Relaxed structures: amorphous SiO2/HfO2 with an oxide layer of 75% Gd and 25% Sc

Each slab has the added oxide between SiO2 below and HfO2 above. Learned potentials melted, quenched and relaxed it. DFT then relaxed only its middle, for up to 12 steps.

A slab (Gd6Hf24O108Sc2Si24), relaxed in r2SCAN:
164
Lattice="10.5 0 0 0 10.5 0 0 0 30" pbc="T T F"
O 4.485 0.013 5.167
O 4.401 7.62 5.23
O 4.502 2.638 5.714
O 2.312 8.982 5.807
Si 3.951 9.093 5.766
O 3.802 5.15 5.909
Si 5.057 1.201 6.164
O 6.688 1.162 6.329
O 2.048 3.235 6.542
Si 4.222 6.594 6.511
Si 3.596 3.694 6.558
O 0.42 6.954 6.944
Si 1.615 8.083 7.017
O 8.996 0.065 7.216
O 10.227 4.294 7.167
O 4.698 9.013 7.23
O 5.656 6.439 7.253
O 8.428 6.353 7.443
O 2.917 7.122 7.425
Si 7.608 0.792 7.645
Si 0.862 3.185 7.642
O 4.47 0.941 7.681
Si 9.959 5.845 7.683
O 0.477 1.61 7.825
O 0.916 9.347 7.817
Si 10.395 0.1 8.079
O 4.059 3.789 8.105
Si 6.963 6.134 8.145
O 6.933 4.547 8.436
Si 5.059 10.08 8.378
O 8.03 2.126 8.517
O 6.671 10.283 8.544
O 1.39 3.783 9.069
Si 5.426 3.958 9.085
O 10.464 6.007 9.207
O 6.894 7.083 9.439
O 9.955 10.446 9.69
O 4.468 9.928 9.848
O 5.943 2.617 9.867
Si 7.538 2.294 10.046
Si 1.02 5.066 10.001
O 4.891 4.918 10.287
O 2.407 5.771 10.441
O 8.447 3.455 10.65
O 7.791 0.926 10.893
Si 7.066 7.648 10.926
O 8.272 8.776 10.933
Si 8.939 10.291 10.953
O 0.199 4.738 11.327
Si 3.603 5.018 11.287
O 5.658 8.265 11.443
Si 4.642 9.527 11.411
Si 9.63 3.586 11.759
O 3.167 9.073 11.836
O 10.485 2.28 12.041
O 3.018 3.702 11.992
O 7.484 6.592 12.059
O 5.249 0.154 12.406
O 9.517 10.18 12.496
O 3.978 5.989 12.554
O 0.953 7.688 12.658
O 8.833 4.304 12.976
Si 2.097 8.81 13.015
Gd 9.196 7.796 13.175
Gd 1.826 2.428 13.327
O 1.448 10.302 13.281
Sc 2.169 6.086 13.664
Gd 5.873 6.301 13.722
Si 5.291 0.798 13.922
Si 10.411 10.482 13.878
O 0.72 4.604 14.064
O 7.218 8.243 14.123
O 3.773 1.303 14.227
O 6.441 1.899 14.165
O 2.824 8.039 14.233
Si 9.609 4.724 14.331
O 10.445 1.394 14.608
O 9.239 6.243 14.771
O 10.019 9.259 14.85
O 5.563 10.125 15.078
O 6.576 4.833 15.216
O 9.014 3.664 15.393
O 3.006 5.692 15.372
Si 6.47 8.83 15.443
O 1.967 2.741 15.591
O 5.461 7.53 15.689
Hf 6.933 2.935 15.843
Hf 3.307 1.271 16.297
O 2.526 9.942 16.316
Hf 10.38 2.472 16.393
O 5.024 2.309 16.474
Gd 3.361 7.86 16.483
Gd 7.673 6.411 16.589
O 7.475 8.776 16.709
O 8.471 1.657 16.773
Hf 2.458 4.551 16.922
O 0.51 4.163 17.336
Gd 10.387 9.458 17.292
O 0.547 1.095 17.652
O 1.726 6.466 17.739
O 8.644 4.895 17.757
O 2.728 2.616 17.903
O 6.722 3.189 17.915
O 4.175 4.819 17.855
O 9.325 7.488 17.915
O 4.006 0.652 18.374
Hf 4.687 3.011 18.587
Hf 10.319 5.704 18.64
O 6.579 10.199 18.643
Sc 7.837 1.282 18.659
O 6.732 6.637 18.706
O 4.085 7.89 18.668
O 1.542 9.42 18.831
Hf 2.036 0.875 19.107
Hf 7.702 8.55 19.053
O 9.071 10.088 19.116
Hf 7.557 4.369 19.371
Hf 2.228 7.642 19.578
O 5.823 1.875 19.941
O 8.619 2.73 19.937
Hf 5.074 6.51 19.919
O 0.384 7.091 20.049
Hf 5.119 10.449 20.001
O 5.681 4.478 20.096
O 8.843 5.627 20.14
O 0.653 4.232 20.181
O 3.187 5.846 20.163
O 3.482 2.998 20.447
O 0.799 1.239 20.627
O 6.069 8.621 20.558
O 3.242 0.308 20.784
O 8.563 8.17 20.966
O 2.953 8.204 21.306
Hf 10.148 2.843 21.36
Hf 2.331 4.507 21.452
Hf 4.994 2.763 21.825
Hf 9.814 6.321 21.789
O 5.639 6.53 21.87
Hf 9.621 9.732 21.908
O 5.815 0.69 21.974
O 1.27 6.06 22.119
Hf 2.173 0.969 22.354
O 9.363 4.394 22.401
Hf 7.036 8.012 22.436
O 9.322 1.226 22.497
O 1.421 2.897 22.526
O 4.055 4.521 22.628
O 6.843 3.101 22.692
O 0.888 10.024 22.658
O 10.301 7.935 22.906
Hf 1.893 8.093 22.909
O 8.099 6.434 23.142
O 7.978 9.692 23.053
O 3.89 1.712 23.178
Hf 7.611 1.35 23.612
O 3.01 9.826 23.61
Hf 4.929 10.277 23.591
Hf 4.697 6.234 23.651
Hf 7.735 4.477 23.827
O 5.495 8.305 23.762
O 2.943 6.966 24.154
O 6.081 5.236 24.625
O 8.334 2.821 24.731
O 6.169 0.658 24.782

A slab (Gd6Hf24O108Sc2Si24), relaxed in r2SCAN:
164
Lattice="10.5 0 0 0 10.5 0 0 0 29" pbc="T T F"
O 0.985 2.749 5.136
O 1.237 5.369 5.263
O 4.037 5.784 5.334
O 2.121 0.061 5.51
O 10.129 0.573 5.511
O 2.299 7.861 5.488
O 9.185 4.072 5.718
Si 1.067 1.28 5.845
Si 0.334 4.105 5.833
O 6.572 4.59 5.822
Si 2.515 6.272 5.811
O 8.583 8.67 5.815
O 7.373 2.01 5.898
O 6.233 7.219 5.882
Si 5.492 5.781 6.148
Si 7.741 3.559 6.349
Si 1.964 9.177 6.385
Si 9.562 9.841 6.423
O 6.373 9.893 6.355
Si 7.108 8.425 6.514
Si 7.122 0.737 6.913
O 0.416 9.106 6.935
O 8.574 0.166 7.44
O 1.441 1.63 7.414
O 0.587 4.054 7.434
O 2.531 6.176 7.428
O 5.068 5.57 7.708
O 2.905 9.26 7.711
O 7.752 3.458 8.005
O 3.155 3.699 7.978
O 7.347 8.009 8.074
O 6.284 1.317 8.169
Si 1.657 3.068 8.15
Si 3.575 5.255 8.262
O 3.617 0.972 9.211
Si 3.266 9.816 9.155
Si 5.257 0.669 9.297
O 4.896 9.526 9.339
Si 8.183 8.378 9.454
O 9.828 8.633 9.513
Si 8.127 3.47 9.56
O 1.198 2.86 9.696
O 3.626 5.481 9.829
O 9.067 2.202 9.878
O 8.973 4.763 10.048
O 2.08 9.217 10.11
O 7.813 7.063 10.265
O 7.607 9.669 10.259
O 0.287 0.457 10.403
Si 0.048 2.04 10.535
O 6.795 3.482 10.484
Si 0.469 9.375 10.466
O 5.923 1.03 10.732
Si 8.524 5.907 11.093
Si 3.952 5.69 11.417
Si 6.838 10.398 11.451
O 4.94 6.899 11.667
O 9.843 6.411 11.849
Si 6.446 4.003 11.986
O 4.828 4.317 12.039
O 0.254 8.856 12.013
O 0.12 2.533 12.056
O 2.519 5.596 12.118
O 7.363 5.391 12.15
O 5.801 9.588 12.462
O 7.691 0.483 12.781
Si 9.705 7.774 12.76
O 8.163 8.111 12.873
Gd 1.834 3.857 13.081
O 6.861 3.133 13.26
Gd 6.087 7.286 13.439
Si 6.496 10.355 13.8
O 0.055 4.459 13.949
Gd 9.359 2.647 14.019
O 3.822 7.352 14.193
O 10.432 7.521 14.178
Gd 1.994 8.463 14.415
O 5.659 0.967 14.581
Gd 5.024 3.138 14.798
O 3.191 4.455 14.786
O 0.753 1.75 14.859
O 6.545 9.17 14.884
O 3.172 10.221 15.041
O 5.769 5.434 15.187
Gd 10.217 5.805 15.57
O 8.68 3.966 15.698
Hf 3.78 6.139 15.743
Hf 1.927 0.846 16.15
O 1.784 6.86 16.108
Sc 4.962 9.931 16.064
O 3.562 2.114 16.241
O 8.229 6.623 16.288
O 1.125 9.425 16.415
O 4.702 8.002 16.549
Hf 7.167 4.81 16.566
O 5.854 3.29 16.879
O 5.776 0.571 17.699
O 3.665 5.704 17.79
Hf 1.109 8.048 17.805
O 0.474 1.276 17.864
O 3.084 0.475 18.012
Hf 4.508 2.135 18.038
O 10.224 6.411 17.978
O 6.439 6.14 18.084
Hf 8.236 7.413 18.104
O 9.559 8.968 18.219
Sc 4.898 7.559 18.465
O 2.93 8.18 18.543
O 6.851 8.716 18.494
O 8.132 4.336 18.633
O 2.576 3.108 18.708
Si 1.188 2.303 18.929
O 0.099 3.382 19.335
O 4.966 3.71 19.409
Hf 10.083 10.479 19.405
Hf 3.217 4.973 19.517
Hf 6.347 10.356 19.525
Hf 9.98 5.183 19.574
Hf 6.514 4.905 19.655
O 1.079 9.177 19.651
Hf 3.042 9.891 19.66
O 4.838 9.046 19.916
O 8.256 0.671 19.967
O 4.742 1.101 20.041
O 1.381 5.899 19.99
O 1.329 1.184 20.128
O 4.805 6.184 20.137
O 8.329 6.441 20.052
O 3.039 5.081 21.717
O 6.548 5.086 21.713
O 10.046 5.085 21.719
O 3.041 10.329 21.715
O 6.55 10.332 21.713
O 10.051 10.332 21.709
O 3.044 2.353 21.915
O 6.546 2.357 21.905
O 10.045 2.36 21.907
O 3.054 7.606 21.912
O 6.553 7.609 21.903
O 10.056 7.607 21.912
Hf 1.292 1.239 22.198
Hf 4.796 1.242 22.2
Hf 8.298 1.241 22.194
Hf 1.303 6.49 22.205
Hf 4.803 6.492 22.198
Hf 8.302 6.492 22.199
Hf 3.045 3.824 23.3
Hf 6.548 3.826 23.294
Hf 10.045 3.825 23.3
Hf 3.054 9.075 23.3
Hf 6.555 9.074 23.295
Hf 10.056 9.078 23.296
O 1.291 2.673 23.727
O 4.799 2.677 23.725
O 8.294 2.675 23.723
O 1.297 5.114 23.677
O 4.795 5.116 23.666
O 8.294 5.118 23.672
O 1.307 7.922 23.732
O 4.809 7.925 23.727
O 8.302 7.925 23.725
O 1.297 10.364 23.67
O 4.799 10.366 23.668
O 8.307 10.366 23.664

A slab (Gd6Hf24O108Sc2Si24), relaxed in r2SCAN:
164
Lattice="10.5 0 0 0 10.5 0 0 0 29" pbc="T T F"
O 3.092 10.142 5.149
O 5.09 1.649 5.166
O 2.459 2.173 5.182
O 7.808 2.2 5.431
O 2.63 7.328 5.456
Si 3.602 1.123 5.652
O 10.441 2.784 5.746
O 6.095 4.151 5.693
O 2.141 4.635 5.84
O 9.418 0.23 5.91
Si 6.279 2.517 5.883
O 0.182 6.115 5.902
Si 3.26 8.761 5.999
Si 1.507 3.139 6.078
Si 9.194 1.832 6.208
Si 1.749 6.162 6.232
O 4.846 8.746 6.223
O 8.343 5.433 6.339
O 9.32 8.074 6.466
O 6.265 6.781 6.638
Si 6.777 5.261 6.683
Si 9.443 6.507 6.838
O 7.219 9.412 6.761
Si 8.832 9.543 6.862
Si 6.088 8.315 7.129
O 3.617 1.126 7.282
O 6.202 2.205 7.482
O 2.619 8.9 7.477
O 1.699 2.822 7.673
O 8.988 1.961 7.832
O 1.749 6.509 7.839
O 6.53 4.688 8.183
Si 3.077 2.262 8.309
O 4.138 3.494 8.41
O 9.324 9.931 8.361
O 9.465 6.393 8.469
Si 5.746 3.326 8.56
Si 2.61 7.685 8.551
O 5.972 8.357 8.761
O 3.969 6.852 8.865
Si 9.31 0.909 9.039
Si 5.396 7.254 9.741
O 3.009 1.586 9.765
O 0.217 1.05 9.873
O 1.742 8.115 9.854
Si 8.695 6.424 9.951
O 8.116 1.052 10.109
O 6.002 2.893 10.069
O 6.905 6.619 10.156
O 9.53 7.719 10.548
O 8.81 5.257 11.011
Si 0.568 8.027 10.993
O 4.73 7.786 11.104
Si 3.391 1.224 11.273
Si 0.435 0.634 11.449
O 4.364 10.417 11.353
O 0.464 9.527 11.606
Si 8.112 1.066 11.727
Si 5.793 3.026 11.666
O 1.937 1.067 12.041
O 4.259 2.396 12.02
O 1.041 6.945 12.104
Si 4.493 8.997 12.148
O 9.667 1.344 12.206
O 5.703 4.511 12.199
O 7.726 10.083 12.216
O 6.991 2.099 12.272
Gd 7.411 5.851 12.688
O 3.222 8.882 13.095
O 5.779 8.726 13.174
O 1.114 4.383 13.431
Si 1.338 5.992 13.408
Si 7.298 9.326 13.585
O 8.301 8.054 13.809
O 8.281 4.278 13.928
O 2.888 6.12 13.899
Gd 3.486 3.842 14.159
O 0.039 10.202 14.337
Sc 2.226 10.173 14.392
O 0.174 6.428 14.516
O 5.965 5.829 14.646
O 5.391 2.953 14.791
O 7.09 10.324 14.809
Gd 4.353 7.469 14.88
Sc 10.008 4.411 14.964
Hf 10.127 8.388 15.008
O 2.853 1.676 15.071
Hf 6.856 4.178 15.41
O 1.6 8.58 15.418
O 3.938 9.707 15.582
Gd 5.289 0.945 15.755
O 0.319 2.731 15.818
Gd 9.485 0.963 15.902
O 7.686 2.286 16.107
O 3.151 4.179 16.308
O 8.607 5.211 16.311
O 9.146 9.096 16.532
Hf 2.123 2.384 16.857
O 3.836 7.134 16.923
O 1.044 0.567 17.416
Gd 2.629 9.128 17.443
O 6.454 4.132 17.464
O 6.379 0.345 17.679
Hf 2.721 5.683 17.818
O 1.364 7.239 17.767
O 6.888 7.512 17.814
O 3.799 1.272 17.878
O 1.384 4.015 17.932
Hf 7.407 2.394 18.138
Hf 7.751 5.594 18.131
Hf 7.793 9.329 18.119
O 8.888 0.866 18.217
O 8.733 3.663 18.793
O 9.492 6.027 18.97
O 4.204 9.094 19.02
O 3.992 5.925 19.238
Hf 0.112 0.386 19.254
Hf 5.084 0.404 19.29
Hf 5.308 7.351 19.332
O 9.381 9.046 19.261
Hf 0.08 4.144 19.392
Hf 0.242 7.502 19.378
O 1.367 9.307 19.69
O 6.364 1.98 19.761
O 0.839 2.207 19.758
O 6.692 5.91 19.827
O 6.591 9.309 19.798
O 1.332 5.735 19.852
O 0.062 0.483 21.434
O 5.311 0.478 21.446
O 0.057 3.979 21.435
O 5.307 3.973 21.448
O 0.059 7.481 21.436
O 5.308 7.469 21.448
O 2.591 0.478 21.63
O 7.84 0.476 21.64
O 2.587 3.982 21.632
O 7.834 3.973 21.648
O 2.589 7.48 21.632
O 7.837 7.475 21.643
Hf 1.474 2.229 21.913
Hf 6.723 2.223 21.935
Hf 1.473 5.73 21.916
Hf 6.723 5.724 21.934
Hf 1.474 9.23 21.916
Hf 6.726 9.225 21.93
Hf 4.057 0.476 23.027
Hf 9.315 0.477 23.025
Hf 4.056 3.977 23.029
Hf 9.315 3.974 23.027
Hf 4.056 7.476 23.029
Hf 9.313 7.476 23.026
O 0.11 2.229 23.392
O 2.91 2.229 23.443
O 5.353 2.223 23.407
O 0.109 5.727 23.393
O 2.91 5.731 23.448
O 5.354 5.722 23.407
O 0.108 9.232 23.391
O 5.352 9.226 23.397
O 8.167 2.223 23.46
O 8.168 5.727 23.456
O 2.909 9.228 23.451
O 8.167 9.228 23.456

A slab (Gd6Hf24O108Sc2Si24), relaxed in r2SCAN:
164
Lattice="10.5 0 0 0 10.5 0 0 0 29" pbc="T T F"
O 4.387 8.602 5.19
O 2.157 7.042 5.33
O 7.006 9.18 5.355
O 1.742 9.541 5.408
O 4.971 0.527 5.6
O 9.665 8.575 5.617
Si 2.89 8.423 5.765
Si 5.517 9.542 5.907
O 5.868 2.868 6.044
O 10.315 5.756 6.01
O 10.125 0.453 6.138
O 2.182 4.626 6.069
O 7.888 6.806 6.114
O 8.047 4.34 6.214
Si 8.16 8.385 6.189
Si 0.329 9.527 6.227
Si 1.388 6 6.307
O 3.144 2.26 6.353
Si 4.702 1.822 6.511
O 0.4 2.81 6.528
Si 8.85 5.644 6.678
Si 1.938 3.24 6.832
Si 7.188 3.207 6.936
Si 9.874 1.693 7.109
O 8.286 2.009 7.092
O 3.113 8.473 7.382
O 5.635 9.435 7.52
O 1.496 6.551 7.839
O 8.072 8.752 7.783
O 0.643 9.047 7.765
O 4.987 1.571 8.104
O 8.966 5.626 8.302
Si 1.843 8.073 8.306
O 1.97 3.516 8.417
O 6.578 3.609 8.406
O 10.328 1.296 8.594
Si 6.776 9.222 8.647
O 6.893 0.186 9.309
Si 5.488 0.98 9.481
O 6.353 8.182 9.806
O 2.34 8.346 9.824
Si 2.255 3.311 10.023
Si 6.547 3.718 9.99
Si 8.973 5.503 9.956
O 1.742 0.286 10.074
Si 0.385 1.187 10.1
O 4.388 10.459 10.121
O 8.051 4.16 10.437
O 6.059 2.205 10.468
O 10.438 5.598 10.521
O 3.483 2.465 10.611
O 0.854 2.671 10.593
O 2.629 4.833 10.562
O 5.477 4.824 10.587
Si 2.921 9.81 10.554
O 8.066 6.573 10.813
O 9.742 0.564 11.019
Si 7.132 7.848 11.215
Si 4.023 5.173 11.37
Gd 1.294 6.978 11.546
O 7.97 9.164 11.597
O 3.713 6.686 11.762
O 0.026 8.655 11.818
Si 9.432 9.793 12.036
O 3.11 9.419 12.069
O 6.241 7.276 12.444
Gd 4.769 2.045 12.454
O 4.201 4.285 12.717
Sc 7.032 5.249 12.842
O 6.696 3.228 13.007
O 9.239 0.023 13.461
Gd 4.059 8.081 13.513
O 8.837 5.398 13.629
O 6.128 0.563 13.707
O 1.826 7.188 13.702
Gd 8.046 1.693 14.012
O 3.581 2.342 14.378
O 6.113 5.365 14.715
O 3.674 10.209 14.672
Sc 4.289 4.277 14.754
O 0.638 5.074 14.955
Si 9.517 5.053 15.038
Si 1.724 6.334 15.057
O 3.271 5.859 15.269
Si 3.27 1.097 15.387
O 8.754 3.599 15.514
O 5.453 8.4 15.489
Hf 5.824 10.337 15.472
O 7.484 0.898 16.115
O 1.955 1.45 16.245
Hf 6.995 4.514 16.245
O 5.307 3.496 16.319
O 8.917 6.018 16.255
O 1.26 7.194 16.325
O 4.532 1.036 16.513
Gd 5.06 7.397 17.448
O 6.765 5.87 17.682
Gd 8.782 1.911 17.828
O 10.496 3.436 17.872
Hf 8.555 7.172 17.92
O 7.08 8.526 17.85
O 3.311 8.861 17.872
O 6.972 3.245 18.047
O 3.303 3.554 17.968
Hf 1.662 2.225 18.062
Hf 4.956 2.316 18.095
O 3.304 6.259 18.052
O 10.239 8.284 18.108
Hf 1.762 7.516 18.174
O 0.335 0.78 18.502
O 5.542 0.465 18.919
O 3.172 1.228 18.953
O 8.465 0.363 19.312
O 8.729 5.76 19.295
O 1.31 5.927 19.444
Hf 6.831 4.657 19.55
Hf 3.337 4.874 19.491
Hf 6.9 9.646 19.533
Hf 10.193 9.722 19.533
Hf 3.615 9.909 19.501
Hf 10.357 4.489 19.576
O 5.171 5.728 19.697
O 5.158 3.241 19.948
O 1.669 8.884 19.906
O 1.598 3.339 19.996
O 8.678 3.299 20.025
O 8.579 8.42 20.028
O 5.14 8.6 19.984
O 3.382 4.486 21.635
O 6.883 4.483 21.634
O 10.381 4.486 21.633
O 3.388 9.732 21.63
O 6.883 9.735 21.632
O 10.389 9.737 21.629
O 3.385 1.958 21.82
O 6.88 1.958 21.825
O 10.382 1.96 21.827
O 3.382 7.207 21.831
O 6.887 7.205 21.822
O 10.379 7.209 21.828
Hf 1.633 3.076 22.113
Hf 5.131 3.077 22.115
Hf 8.631 3.075 22.116
Hf 1.632 8.323 22.113
Hf 5.135 8.323 22.114
Hf 8.632 8.325 22.113
Hf 3.385 0.488 23.212
Hf 6.881 0.49 23.216
Hf 10.384 0.488 23.213
Hf 3.379 5.737 23.22
Hf 6.883 5.739 23.217
Hf 10.378 5.738 23.219
O 1.636 1.634 23.637
O 5.13 1.638 23.643
O 8.63 1.638 23.642
O 1.63 4.442 23.589
O 5.129 4.445 23.59
O 8.63 4.445 23.589
O 1.626 6.884 23.643
O 5.135 6.886 23.641
O 8.628 6.89 23.648
O 1.637 9.692 23.584
O 5.136 9.695 23.587
O 8.636 9.698 23.581

A slab (Gd6Hf24O108Sc2Si24), relaxed in r2SCAN:
164
Lattice="10.5 0 0 0 10.5 0 0 0 29" pbc="T T F"
O 1.002 2.716 5.229
O 2.104 0.169 5.292
O 9.487 4.816 5.346
O 2.278 7.878 5.251
O 1.642 5.239 5.358
O 3.65 2.209 5.494
O 10.461 9.365 5.553
Si 2.14 1.703 5.844
Si 0.465 4.179 5.771
Si 1.547 9.244 5.833
O 4.192 6.049 5.936
O 9.032 7.354 5.937
O 7.857 9.764 5.9
O 6.905 5.936 5.994
Si 2.596 6.413 5.956
O 5.622 3.816 6.093
Si 8.516 5.862 6.207
O 6.033 1.217 6.266
Si 4.952 2.414 6.442
Si 9.152 8.893 6.365
Si 5.515 5.344 6.609
Si 6.982 0.121 6.968
O 0.287 3.91 7.361
O 1.738 9.137 7.436
O 2.01 1.713 7.48
O 2.138 6.531 7.511
O 8.753 5.523 7.771
O 6.092 9.52 7.798
O 8.085 0.843 7.951
O 4.447 2.524 7.992
O 9.304 9.105 8
O 5.449 5.414 8.245
Si 2.284 7.912 8.333
O 3.814 0.083 8.36
Si 3.244 1.565 8.522
Si 9.769 4.477 8.461
O 3.886 8.082 8.582
Si 4.805 9.402 8.769
Si 8.808 10.249 9.015
O 8.831 3.609 9.457
O 0.154 5.412 9.496
O 1.511 7.698 9.739
Si 5.518 5.587 9.813
O 10.044 0.365 9.876
O 2.787 1.974 9.952
O 7.842 9.402 10.014
O 6.232 7.036 10.11
O 3.961 5.36 10.255
O 5.306 9.425 10.344
Si 0.625 6.565 10.546
O 6.461 4.505 10.565
Si 6.666 8.511 10.683
Si 7.944 3.834 10.837
O 7.722 2.293 11.272
Si 10.429 0.538 11.453
Si 2.426 2.09 11.484
O 10.034 7.228 11.508
O 0.769 1.963 11.627
O 1.62 5.718 11.628
Si 3.182 5.198 11.681
O 2.912 3.563 12.035
O 8.573 4.698 12.03
O 6.937 8.284 12.244
O 0.89 9.936 12.167
O 9.041 0.282 12.262
O 3.224 1.075 12.422
Si 7.875 1.411 12.639
O 4.145 5.836 12.721
O 6.481 0.803 13.013
Gd 6.263 6.251 13.243
Gd 4.775 9.988 13.208
Gd 9.17 8.203 13.33
Gd 10.408 4.783 13.473
O 8.711 2.361 13.704
Si 1.475 9.969 13.741
O 2.812 9.105 13.869
Gd 2.916 2.375 14.365
O 1.288 0.898 14.534
O 10.214 6.655 14.511
O 5.504 8.328 14.534
O 0.33 9.117 14.566
O 7.777 7.067 14.695
O 1.572 4.06 14.784
O 8.302 9.968 14.754
O 6.618 3.354 14.99
O 4.342 0.772 15.073
Si 8.173 2.972 15.133
O 5.33 5.594 15.065
O 9.059 4.362 15.232
O 2.616 6.475 15.823
Sc 1.06 7.632 15.828
Hf 7.119 8.812 15.784
Sc 4.468 7.152 15.898
Gd 9.96 0.049 16.151
O 8.47 1.923 16.326
Hf 8.914 6.211 16.315
O 3.76 3.173 16.367
Hf 5.637 4.272 16.521
Hf 2.135 4.545 16.668
O 8.893 8.228 16.702
Hf 4.744 1.132 16.921
O 0.41 5.875 16.945
O 6.462 0.035 17.036
O 7.328 5.186 17.181
O 5.758 8.136 17.172
O 1.241 9.18 17.183
O 1.08 2.905 17.403
O 4.629 5.723 17.48
O 5.992 2.555 17.614
O 3.807 10.396 18.186
O 9.42 0.711 18.29
Hf 7.574 1.452 18.305
O 2.443 5.372 18.562
O 9.098 6.24 18.583
O 8.591 3.179 18.89
Hf 5.423 9.129 18.858
Hf 0.124 2.264 18.969
Hf 0.532 5.95 19.028
Hf 2.054 9.39 18.978
O 3.643 8.009 19.085
Hf 7.73 4.962 19.173
Hf 4.244 6.056 19.382
O 6.327 0.384 19.553
O 1.176 0.622 19.585
O 5.832 4.534 19.578
O 0.983 7.753 19.644
O 0.456 4.106 19.745
O 5.987 7.364 19.672
O 2.323 2.341 21.266
O 7.57 2.337 21.254
O 2.326 5.839 21.272
O 7.573 5.844 21.256
O 2.323 9.334 21.266
O 7.571 9.336 21.261
O 5.043 2.33 21.454
O 10.298 2.34 21.456
O 5.048 5.833 21.463
O 10.299 5.836 21.46
O 5.046 9.33 21.46
O 10.298 9.338 21.454
Hf 0.914 0.587 21.745
Hf 6.16 0.582 21.743
Hf 6.159 4.082 21.738
Hf 6.165 7.583 21.748
Hf 0.916 4.088 21.754
Hf 0.917 7.587 21.751
Hf 8.826 2.337 22.84
Hf 8.826 5.836 22.843
Hf 8.829 9.337 22.843
Hf 3.579 2.329 22.851
Hf 3.582 5.83 22.856
Hf 3.579 9.328 22.851
O 2.287 0.586 23.217
O 7.535 0.593 23.212
O 2.287 4.081 23.229
O 7.534 4.089 23.205
O 2.287 7.589 23.228
O 7.536 7.588 23.222
O 4.73 0.579 23.276
O 9.976 0.587 23.268
O 4.73 4.076 23.273
O 9.974 4.085 23.275
O 4.73 7.578 23.278
O 9.976 7.589 23.269

A slab (Gd6Hf24O108Sc2Si24), relaxed in r2SCAN:
164
Lattice="10.5 0 0 0 10.5 0 0 0 29" pbc="T T F"
O 3.56 4.599 5.124
O 1.228 3.155 5.326
O 5.62 2.829 5.45
O 6.222 5.467 5.378
O 1.014 5.761 5.476
O 0.452 0.403 5.721
O 6.392 0.08 5.835
Si 5.069 4.354 5.77
Si 2.032 4.522 5.775
O 8.871 6.285 5.791
O 6.923 8.059 5.899
O 0.21 8.219 5.981
Si 7.275 6.494 6.133
Si 0.953 1.858 6.287
Si 10.4 6.647 6.278
Si 6.131 1.59 6.402
Si 7.186 9.444 6.714
Si 10.399 9.663 6.654
O 8.786 9.761 6.824
O 2.431 1.623 6.897
O 7.603 1.926 6.961
O 10.278 2.245 7.342
O 4.848 4.446 7.377
O 2.263 4.556 7.387
O 5.017 1.381 7.555
O 8.531 4.134 7.717
O 7.056 6.276 7.724
Si 8.781 2.547 7.849
O 0.083 6.417 7.888
Si 3.51 1.493 8.089
O 0.661 9.747 8.099
O 6.623 9.384 8.249
Si 3.548 4.322 8.346
Si 7.683 5.137 8.655
O 3.064 0.186 8.898
O 3.448 2.837 8.993
Si 1.478 0 9.284
O 8.485 1.965 9.275
Si 10.382 5.787 9.427
O 0.879 1.481 9.592
O 3.642 5.286 9.646
O 8.765 5.829 9.643
O 0.279 4.136 9.659
O 6.705 4.307 9.688
Si 6.71 9.614 9.831
O 5.54 0.067 10.362
O 6.434 8.096 10.368
Si 0.505 2.763 10.506
O 8.082 10.3 10.522
O 0.554 6.647 10.576
O 1.44 9.683 10.675
Si 8.332 1.397 10.757
O 3.718 8.419 10.897
Si 6.565 3.798 11.245
Si 4.028 5.149 11.224
O 6.997 2.136 11.433
O 9.651 2.23 11.368
Si 5.19 7.904 11.382
O 4.934 3.804 11.522
O 1.646 2.922 11.65
O 5.023 6.335 11.69
Si 2.622 9.298 11.708
Sc 5.247 0.432 12.234
O 2.69 5.274 12.155
O 7.484 4.461 12.352
O 3.299 0.035 12.561
Gd 0.346 7.006 12.721
O 5.574 8.807 12.667
Si 1.702 4.095 12.79
O 0.184 4.635 12.989
O 1.975 8.518 12.97
O 8.778 0.828 13.317
Gd 8.758 3.059 13.489
O 9.768 8.745 13.781
O 5.938 0.386 14.076
O 2.445 3.698 14.162
Si 9.665 10.342 14.209
O 0.715 0.462 14.383
Hf 2.484 9.81 14.68
Gd 5.845 8.598 14.843
O 1.029 6.747 14.912
O 7.039 2.641 15.246
O 3.698 8.337 15.175
O 3.553 0.933 15.349
O 9.799 2.952 15.507
Gd 2.944 6.055 15.605
O 5.381 6.184 15.607
Hf 5.626 1.277 15.711
Gd 1.543 2.388 15.676
O 9.022 10.141 15.744
O 7.651 7.557 15.837
Gd 9.991 7.89 16.007
O 7.752 5.017 16.42
Si 6.789 6.303 16.414
O 1.365 9.378 16.397
O 6.268 10.094 16.513
O 1.827 4.303 16.714
Hf 8.352 3.215 16.777
Hf 8.049 10.352 17.549
O 2.153 1.299 17.748
O 7.055 1.729 17.662
O 10.265 6.493 17.834
O 9.771 1.112 17.96
O 2.946 6.213 18.009
O 6.262 6.621 17.95
O 9.634 9.025 18.116
Hf 0.886 10.248 18.116
O 9.685 3.804 18.328
Hf 1.015 4.99 18.328
O 4.236 3.182 18.498
Sc 4.97 5.04 18.571
O 7.259 9.396 19.066
O 6.602 4.082 19.151
O 4.508 8.68 19.319
Hf 2.881 2.099 19.447
O 1.379 8.761 19.352
Hf 6.3 2.242 19.549
Hf 9.962 7.542 19.509
Hf 10.024 2.31 19.61
O 1.376 3.478 19.619
Hf 2.987 7.544 19.569
Hf 6.313 7.817 19.6
O 1.047 0.95 20.036
O 8.187 6.793 20.043
O 4.619 1.182 20.095
O 8.159 1.499 20.075
O 4.644 6.23 20.121
O 1.089 6.29 20.063
O 2.887 2.341 21.706
O 6.39 2.345 21.703
O 9.881 2.348 21.707
O 2.903 7.591 21.699
O 6.396 7.594 21.699
O 9.889 7.595 21.706
O 2.895 5.064 21.898
O 6.395 5.066 21.901
O 9.895 5.069 21.909
O 2.892 10.316 21.895
O 6.396 10.319 21.894
O 9.894 10.318 21.897
Hf 1.143 0.931 22.188
Hf 4.644 0.933 22.183
Hf 8.143 0.937 22.186
Hf 1.148 6.179 22.189
Hf 4.647 6.182 22.185
Hf 8.144 6.185 22.191
Hf 2.893 3.595 23.291
Hf 6.392 3.595 23.291
Hf 9.891 3.596 23.296
Hf 2.897 8.844 23.284
Hf 6.396 8.847 23.283
Hf 9.895 8.848 23.289
O 1.137 2.299 23.662
O 4.642 2.302 23.658
O 8.136 2.303 23.664
O 1.147 4.741 23.721
O 4.641 4.745 23.717
O 8.142 4.746 23.721
O 1.152 7.55 23.655
O 4.651 7.552 23.657
O 8.141 7.554 23.663
O 1.145 9.991 23.714
O 4.644 9.995 23.709
O 8.147 9.997 23.711
